Relaxed structures from a DFT study of the reaction O-Zr(NMe2)3* + O3 → O-Zr(NMe2)2(NMeCH2-OOOH)* (oxidant's insertion; following O-H* + Zr(NMe2)4 → O-Zr(NMe2)3* + HNMe2; the grafted Zr is bonded to two O of the surface) on hydroxylated monoclinic ZrO2(-111), with 4.5 bridging OH per nm²

They can include metastable forms and reference structures, such as a clean host or a free molecule. Learned potentials proposed many of the starting structures, and made any amorphous part.

A slab (C6H29N3O81Zr37), relaxed in r2SCAN+rVV10 with the first 45 atoms held:
156
Lattice="11.9703 0 0 -4.9808 11.1149 0 0 0 30" pbc="T T F"
H 0.136 2.003 6.001
H 6.455 5.707 6.001
H 0.808 9.414 6
H 7.439 2.71 6.131
H 1.79 6.416 6.131
H -3.862 10.115 6.135
O -0.314 2.757 6.399
O 6.005 6.461 6.4
O 0.357 10.167 6.4
O 7.946 3.331 6.665
O 2.297 7.037 6.664
O -3.355 10.739 6.665
O 10.665 0.424 7.316
O 5.014 4.129 7.315
O -0.636 7.834 7.316
O 4.15 0.677 7.63
O 8.146 0.699 7.563
Zr 9.684 2.355 7.648
O -1.501 4.382 7.631
O 2.496 4.404 7.561
Zr 4.033 6.059 7.648
O -3.154 8.109 7.562
O 4.819 8.087 7.63
Zr -1.617 9.764 7.648
Zr 3.741 2.632 8.046
Zr -1.91 6.337 8.046
Zr 4.411 10.042 8.046
Zr 6.226 0.108 8.101
Zr 0.575 3.813 8.1
Zr 6.894 7.518 8.101
O 1.75 2.014 8.175
O 8.07 5.719 8.178
O 2.42 9.424 8.178
Zr 0.501 0.4 8.405
Zr 6.821 4.106 8.405
Zr 1.17 7.811 8.405
O 5.89 2.14 8.743
O 0.24 5.845 8.743
O 6.559 9.55 8.743
O -0.659 2.231 9.026
O 5.661 5.936 9.027
O 0.01 9.641 9.027
O 8.57 3.07 9.241
O 2.919 6.775 9.241
O -2.731 10.48 9.24
O 3.799 3.017 9.976
O -1.865 6.696 9.99
O 4.467 10.429 9.999
O 6.687 0.179 10.311
O 1.022 3.903 10.305
O 7.355 7.589 10.333
O 0.241 0.313 10.544
O 6.571 4.024 10.541
O 0.917 7.73 10.544
Zr 5.571 2.024 10.841
Zr -0.096 5.731 10.838
Zr 6.218 9.45 10.866
O 4.25 0.466 11.025
O 4.922 7.876 11.028
O -1.409 4.166 11.075
Zr -0.269 2.338 11.168
Zr 6.044 6.032 11.169
Zr 0.391 9.749 11.159
Zr -2.681 10.964 11.247
Zr 8.615 3.515 11.292
Zr 2.972 7.264 11.252
O 9.755 1.722 11.434
O 4.091 5.444 11.396
O -1.573 9.132 11.393
Zr 8.434 0.168 11.61
Zr 2.78 3.874 11.559
Zr -2.88 7.569 11.588
O 1.797 1.88 11.848
O 8.111 5.521 11.943
O 2.47 9.296 11.893
O 7.299 1.982 12.069
O 1.647 5.701 12.094
O -4.003 9.408 12.114
O 4.561 2.943 12.41
O -1.097 6.629 12.42
O 5.231 10.313 12.486
O -0.216 2.791 13.188
O 6.087 6.501 13.199
O 0.433 10.175 13.172
O 3.323 7.335 13.382
O -2.318 11.063 13.382
O 8.959 3.541 13.601
O 8.164 0.094 13.744
O 2.459 3.755 13.654
O -3.226 7.46 13.682
Zr 1.538 1.781 13.997
Zr 2.179 9.182 14.004
Zr 7.826 5.451 14.06
O 0.267 0.17 14.293
Zr 2.141 5.783 14.31
Zr -1.06 6.994 14.35
O 0.949 7.596 14.321
Zr -3.54 9.493 14.317
Zr 4.568 3.242 14.359
Zr 7.676 2.019 14.5
O 6.58 3.859 14.452
Zr 5.287 10.657 14.466
O 5.71 1.417 14.585
Zr -1.204 3.654 14.818
O 0.18 5.222 14.754
O 4.183 5.225 14.789
Zr 4.961 7.223 14.773
O -1.475 8.926 14.785
Zr -0.705 10.956 14.753
O 6.507 8.899 14.882
O 3.31 1.76 15.12
O -2.323 5.494 15.064
O 3.989 9.13 15.055
O 9.892 1.519 15.234
O 0.561 2.676 15.643
O 1.09 10.046 15.729
O 6.705 6.318 15.777
O 2.978 6.821 16.04
O -2.648 10.535 16.037
H 1.597 10.77 16.119
H 7.215 7.013 16.209
H 1.883 0.169 16.447
H 0.399 2.031 16.353
H 2.457 7.555 16.384
O 7.696 1.956 16.509
H 8.153 4.306 17.021
N 10.197 3.672 17.146
O -0.145 0.889 17.422
Zr 9.43 1.592 17.382
H 3.893 8.874 17.354
N 5.182 10.519 17.412
H -0.291 5.143 17.509
H 9.303 5.576 17.451
C 9.063 4.516 17.582
C 6.45 10.827 17.618
H 0.244 3.486 17.818
H 5.544 8.481 17.837
H 6.083 0.396 17.942
C -0.6 4.162 17.896
C 4.746 9.229 17.923
H 7.156 10.061 17.976
H 2.186 10.116 18.097
H 8.86 4.352 18.65
C 1.772 10.978 18.615
H 6.687 2.547 18.901
N 7.811 0.786 19.028
H -0.85 4.271 18.955
H 4.473 9.3 18.981
O 10.151 2.111 19.289
H 1.186 10.626 19.472
H 8.406 0.34 19.723
C 7.203 1.967 19.668
H 7.986 2.57 20.121
O 10.242 0.951 20.183
H 6.478 1.668 20.432
H 11.083 1.149 20.608

A slab (C6H29N3O81Zr37), relaxed in r2SCAN+rVV10 with the first 45 atoms held:
156
Lattice="11.9703 0 0 -4.9808 11.1149 0 0 0 30" pbc="T T F"
H 0.136 2.003 6.001
H 6.455 5.707 6.001
H 0.808 9.414 6
H 7.439 2.71 6.131
H 1.79 6.416 6.131
H -3.862 10.115 6.135
O -0.314 2.757 6.399
O 6.005 6.461 6.4
O 0.357 10.167 6.4
O 7.946 3.331 6.665
O 2.297 7.037 6.664
O -3.355 10.739 6.665
O 10.665 0.424 7.316
O 5.014 4.129 7.315
O -0.636 7.834 7.316
O 4.15 0.677 7.63
O 8.146 0.699 7.563
Zr 9.684 2.355 7.648
O -1.501 4.382 7.631
O 2.496 4.404 7.561
Zr 4.033 6.059 7.648
O -3.154 8.109 7.562
O 4.819 8.087 7.63
Zr -1.617 9.764 7.648
Zr 3.741 2.632 8.046
Zr -1.91 6.337 8.046
Zr 4.411 10.042 8.046
Zr 6.226 0.108 8.101
Zr 0.575 3.813 8.1
Zr 6.894 7.518 8.101
O 1.75 2.014 8.175
O 8.07 5.719 8.178
O 2.42 9.424 8.178
Zr 0.501 0.4 8.405
Zr 6.821 4.106 8.405
Zr 1.17 7.811 8.405
O 5.89 2.14 8.743
O 0.24 5.845 8.743
O 6.559 9.55 8.743
O -0.659 2.231 9.026
O 5.661 5.936 9.027
O 0.01 9.641 9.027
O 8.57 3.07 9.241
O 2.919 6.775 9.241
O -2.731 10.48 9.24
O 3.788 3.002 9.98
O -1.858 6.693 9.991
O 4.467 10.421 9.993
O 6.685 0.18 10.314
O 1.022 3.902 10.311
O 7.353 7.595 10.337
O 0.244 0.317 10.543
O 6.566 4.017 10.544
O 0.917 7.726 10.545
Zr 5.563 2.025 10.84
Zr -0.09 5.734 10.841
Zr 6.213 9.454 10.878
O 4.253 0.466 11.05
O 4.921 7.876 11.039
O -1.405 4.167 11.072
Zr -0.275 2.336 11.166
Zr 6.039 6.036 11.175
Zr 0.396 9.743 11.163
Zr -2.677 10.959 11.243
Zr 8.617 3.53 11.283
Zr 2.973 7.264 11.261
O 9.748 1.73 11.426
O 4.078 5.445 11.381
O -1.571 9.129 11.388
Zr 8.454 0.147 11.601
Zr 2.778 3.878 11.567
Zr -2.877 7.56 11.583
O 1.79 1.872 11.863
O 8.106 5.538 11.909
O 2.463 9.29 11.898
O 7.296 1.974 12.086
O 1.646 5.704 12.11
O -3.992 9.414 12.111
O 4.554 2.976 12.401
O -1.086 6.617 12.436
O 5.237 10.336 12.47
O -0.224 2.783 13.203
O 6.06 6.436 13.206
O 0.41 10.118 13.186
O 3.331 7.347 13.403
O -2.337 11.055 13.399
O 8.919 3.58 13.534
O 8.155 0.056 13.719
O 2.439 3.746 13.672
O -3.227 7.442 13.668
Zr 1.525 1.765 13.994
Zr 7.801 5.446 14.039
Zr 2.176 9.178 14.026
Zr 2.154 5.8 14.319
Zr -3.565 9.473 14.282
O 0.258 0.189 14.363
O 5.648 1.399 14.436
Zr 7.625 1.993 14.357
Zr 4.543 3.236 14.358
Zr -1.059 6.979 14.37
O 0.945 7.589 14.356
O 6.571 3.819 14.501
Zr 5.27 10.657 14.516
O 6.468 8.878 14.662
Zr -1.247 3.644 14.8
O 0.2 5.205 14.845
O 4.169 5.215 14.795
Zr 4.981 7.238 14.842
O -1.502 8.903 14.805
Zr -0.699 10.933 14.759
O 9.816 1.655 15.092
O -2.329 5.467 15.061
O 3.972 9.136 15.097
O 3.277 1.759 15.158
O 0.526 2.63 15.723
O 6.734 6.287 15.724
O 1.092 10.108 15.747
O 3.008 6.82 16.058
O -2.66 10.518 16.081
H 1.594 10.859 16.118
H 1.075 3.277 16.175
H 1.953 0.253 16.349
H 7.257 6.901 16.259
O 7.521 1.508 16.383
H 2.531 7.569 16.435
H 8.044 4.147 16.913
N 5.397 10.753 16.971
H -0.19 1.218 17.125
Zr 9.24 1.538 17.212
N 10.092 3.569 17.17
H -3.647 9.215 17.163
O 8.011 8.282 17.259
H 9.107 5.446 17.427
O 5.632 8.368 17.383
C 8.909 4.377 17.542
H 3.931 9.359 17.463
H -4.488 10.787 17.476
C 11.551 0.253 17.602
C 4.964 9.613 17.71
H -0.397 4.974 17.769
H 0.046 3.276 18.021
C -0.782 3.984 18.052
O 6.887 8.296 18.137
H 8.625 4.187 18.587
H 11.407 0.386 18.684
H 6.894 0.623 18.784
H 5.067 9.754 18.793
H -1.124 4.055 19.092
N 8.839 1.294 19.246
C 7.541 0.777 19.652
H 10.644 1.93 20.123
H 2.654 10.932 20.182
H 7.027 1.473 20.331
C 9.668 1.529 20.407
H 9.839 0.607 20.985
H 9.203 2.252 21.094
